Relaxed surfaces of CsSn3Se6 (P-31m)

Miller indices refer to the conventional cell with roughly a = 6.7 Å, c = 8.9 Å. A slab's termination, or an adsorbate's site, needn't be the most stable one. Unless it was free, the lattice is the bulk crystal's, which may come from another functional.

A (10-10) slab (6 Cs, 36 Se and 18 Sn atoms), relaxed in r2SCAN+rVV10:
60
Lattice="8.8307 0 0 0 13.4338 0 0 0 31.993" pbc="T T F"
Se 7.857 2.129 7.948
Sn 0.019 6.718 8.016
Se 1.035 11.3 7.963
Se 2.007 4.599 8.466
Se 6.864 8.84 8.457
Sn 0.027 -0.001 8.766
Cs 4.75 2.988 9.854
Cs 4.128 10.421 9.904
Sn 0.369 3.43 9.983
Se 7.416 5.458 10.011
Se 1.445 7.973 10.021
Sn 8.498 10.004 9.981
Se 1.747 1.025 10.412
Se 7.121 12.412 10.399
Sn 0.009 6.716 11.982
Se 7.478 2.284 12.06
Se 1.375 11.15 12.073
Se 1.698 4.528 12.172
Se 7.152 8.908 12.163
Sn 0.011 0 12.325
Se 7.295 5.526 13.907
Se 1.543 7.91 13.914
Sn 0.125 3.392 14.009
Sn 8.712 10.044 14.01
Se 7.196 12.295 14.148
Se 1.642 1.141 14.157
Cs 4.415 6.711 15.68
Se 7.278 2.295 15.887
Sn 0.001 6.717 15.872
Se 1.553 11.139 15.896
Sn 8.83 0 16.077
Se 1.553 4.421 16.06
Se 7.277 9.011 16.053
Cs 4.415 0.002 16.268
Se 7.19 5.577 17.792
Se 1.636 7.857 17.8
Sn 8.705 3.324 17.938
Sn 0.117 10.107 17.939
Se 1.535 1.19 18.041
Se 7.287 12.24 18.036
Sn 8.826 6.715 19.623
Se 7.132 2.189 19.774
Se 1.678 11.242 19.787
Se 1.356 4.431 19.885
Se 7.458 8.999 19.878
Sn 8.822 0.001 19.966
Se 7.082 5.688 21.531
Se 1.709 7.735 21.555
Se 1.416 1.26 21.935
Se 7.387 12.178 21.93
Sn 8.458 3.284 21.964
Cs 4.698 9.74 22.039
Sn 0.329 10.144 21.968
Cs 4.075 3.742 22.104
Sn 8.796 6.715 23.182
Se 6.818 2.111 23.474
Se 1.961 11.304 23.5
Sn 8.817 13.431 23.932
Se 0.965 4.585 24.003
Se 7.789 8.848 23.984

A (2-1-11) slab (4 Cs, 24 Se and 12 Sn atoms), relaxed in r2SCAN+rVV10 with the first 16 atoms held:
40
Lattice="11.0949 0 0 4.9953 9.9068 0 0 0 27.8786" pbc="T T F"
Se 9.624 1.431 12.387
Se 5.611 7.949 12.387
Se 7.591 4.674 12.469
Sn 7.028 2.05 12.899
Sn 4.995 5.353 12.899
Sn 14.057 8.655 12.899
Se 4.433 2.729 13.329
Se 13.494 5.972 13.41
Se 11.408 9.36 13.41
Cs 1.481 0.912 14.468
Se 7.644 2.37 15.526
Se 5.558 5.758 15.526
Se 14.62 9.001 15.608
Sn 4.995 3.076 16.038
Sn 14.057 6.378 16.038
Sn 12.024 9.68 16.038
Se 0.125 0.077 8.64
Se 9.612 3.467 8.962
Se 7.423 7.022 8.962
Sn 7.121 4.384 9.693
Sn 9.115 1.084 9.837
Cs 2.96 1.822 9.76
Sn 5.072 7.65 9.837
Se 13.5 8.312 10.243
Se 6.481 1.451 10.331
Se 4.214 5.134 10.331
Cs 10.487 6.457 11.077
Se 4.389 0.312 16.46
Se 2.255 3.779 16.46
Se 11.424 7.034 16.465
Cs 8.526 5.249 17.977
Se 7.555 0.145 18.648
Se 3.531 6.68 18.648
Se 5.485 3.377 18.772
Sn 4.815 0.693 19.014
Sn 2.787 3.988 19.014
Sn 11.976 7.373 19.034
Se 2.542 1.565 19.968
Se 11.698 4.979 20.09
Se 9.713 8.204 20.09

A (21-30) slab (8 Cs, 48 Se and 24 Sn atoms), relaxed in r2SCAN+rVV10:
80
Lattice="8.8307 0 0 0 17.7712 0 0 0 34.7782" pbc="T T F"
Se 1.245 13.841 7.962
Se 1.669 10.456 8.831
Sn 8.809 16.545 8.914
Cs 4.444 12.783 9.54
Se 7.142 0.861 9.853
Sn 0.338 12.582 9.882
Se 3.161 6.726 10.111
Se 1.616 2.933 10.232
Se 7.4 14.744 10.439
Sn 1.428 8.611 10.496
Se 8.286 6.93 10.67
Se 7.512 10.961 11.131
Sn 1.335 5.228 11.18
Se 1.556 17.018 11.162
Sn 8.74 1.468 11.72
Se 1.714 13.206 12.046
Cs 4.451 1.494 12.064
Se 7.396 3.605 12.607
Sn 0.02 15.348 12.576
Se 1.986 9.52 12.856
Cs 5.127 7.371 13.143
Sn 0.053 11.437 13.339
Se 7.252 17.346 13.406
Se 1.965 5.338 13.67
Se 1.452 1.677 14.067
Sn 0.136 7.599 14.053
Se 7.374 13.602 14.055
Sn 8.777 3.806 14.803
Se 1.573 15.706 14.825
Se 7.271 9.948 14.854
Sn 8.767 0.004 15.525
Se 1.577 11.839 15.55
Se 7.229 5.784 15.713
Cs 4.46 13.882 16.196
Se 7.221 2.08 16.306
Sn 0.055 13.97 16.28
Se 1.584 8.032 16.351
Se 1.497 4.19 17.023
Sn 0.01 10.136 17.018
Se 7.309 16.06 17.073
Se 1.522 0.442 17.705
Sn 8.82 6.365 17.76
Se 7.333 12.312 17.755
Se 7.247 8.47 18.427
Sn 8.776 2.531 18.498
Se 1.61 14.422 18.472
Cs 4.371 2.62 18.582
Se 1.601 10.718 19.065
Se 7.253 4.663 19.228
Sn 0.064 16.498 19.253
Se 1.56 6.554 19.925
Se 7.257 0.795 19.953
Sn 0.054 12.696 19.975
Se 1.457 2.899 20.723
Sn 8.694 8.903 20.725
Se 7.378 14.825 20.711
Se 6.866 11.164 21.108
Sn 8.778 5.064 21.439
Se 1.579 16.927 21.373
Cs 3.704 9.13 21.635
Se 6.845 6.982 21.922
Sn 8.811 1.153 22.202
Se 1.435 12.897 22.171
Se 7.116 3.296 22.732
Cs 4.38 15.008 22.714
Sn 0.091 15.034 23.058
Se 1.319 5.54 23.647
Sn 7.496 11.273 23.598
Se 7.275 17.255 23.616
Se 0.545 9.572 24.108
Se 1.431 1.758 24.339
Sn 7.403 7.891 24.283
Se 7.215 13.569 24.546
Se 5.669 9.776 24.668
Sn 8.493 3.92 24.896
Se 1.689 15.641 24.926
Cs 4.387 3.719 25.238
Se 7.162 6.046 25.947
Sn 0.022 17.728 25.865
Se 7.586 2.661 26.816
